Relaxed surfaces of Si6S2O11 (C2)

Miller indices refer to the conventional cell with roughly a = 9.0 Å, b = 5.0 Å, c = 13.8 Å, beta = 99.2°. A slab's termination, or an adsorbate's site, needn't be the most stable one. Unless it was free, the lattice is the bulk crystal's, which may come from another functional.

A (001) slab (11 O, 2 S and 6 Si atoms), relaxed in r2SCAN:
19
Lattice="5.0039 0 0 -2.502 4.4837 0 0 0 27.2781" pbc="T T F"
S 0.147 0.167 6.815
Si 4.87 0.064 8.892
O 3.361 0.486 9.284
O 2.64 3.037 9.395
O 0.853 1.09 9.667
Si 2.369 1.556 9.968
O 2.619 1.577 11.556
Si 2.25 1.508 13.118
O 0.726 1.987 13.341
O 2.435 0 13.639
O 3.228 2.497 13.937
Si -0.252 2.976 14.16
O 0.117 2.907 15.722
Si -0.133 2.928 17.31
O -1.649 3.393 17.611
O 0.138 1.447 17.883
O 0.859 3.998 17.994
Si 2.368 4.42 18.386
S -2.355 4.317 20.463
